Relaxed structures: Ge/Si on Si0.6Ge0.4(001)

Each layer is strained to the substrate's lattice, and an alloy is one quasirandom cell.

Bulk Ge, strained in its (001) plane (Ge4), relaxed in r2SCAN+rVV10:
{"group": "I4_1/amd", "origin": 2, "cell": {"a": 3.903, "c": 5.748}, "sites": [["Ge", "4a", 0, 0.25, 0.875]]}

Bulk Si, strained in its (001) plane (Si4), relaxed in r2SCAN+rVV10:
{"group": "I4_1/amd", "origin": 2, "cell": {"a": 3.903, "c": 5.365}, "sites": [["Si", "4a", 0, 0.25, 0.875]]}

A superlattice of the two layers (Ge12Si12), relaxed in r2SCAN:
24
Lattice="3.9025 0 0 0 3.9025 0 0 0 33.3384" pbc="T T T"
Ge 0 0 0.701
Ge 1.951 0 2.145
Ge 1.951 1.951 3.584
Ge 0 1.951 5.023
Ge 0 0 6.462
Ge 1.951 0 7.902
Ge 1.951 1.951 9.341
Ge 0 1.951 10.781
Ge 0 0 12.22
Ge 1.951 0 13.659
Ge 1.951 1.951 15.098
Ge 0 1.951 16.542
Si 0 0 17.927
Si 1.951 0 19.26
Si 1.951 1.951 20.6
Si 0 1.951 21.94
Si 0 0 23.281
Si 1.951 0 24.621
Si 1.951 1.951 25.961
Si 0 1.951 27.301
Si 0 0 28.641
Si 1.951 0 29.981
Si 1.951 1.951 31.322
Si 0 1.951 32.655
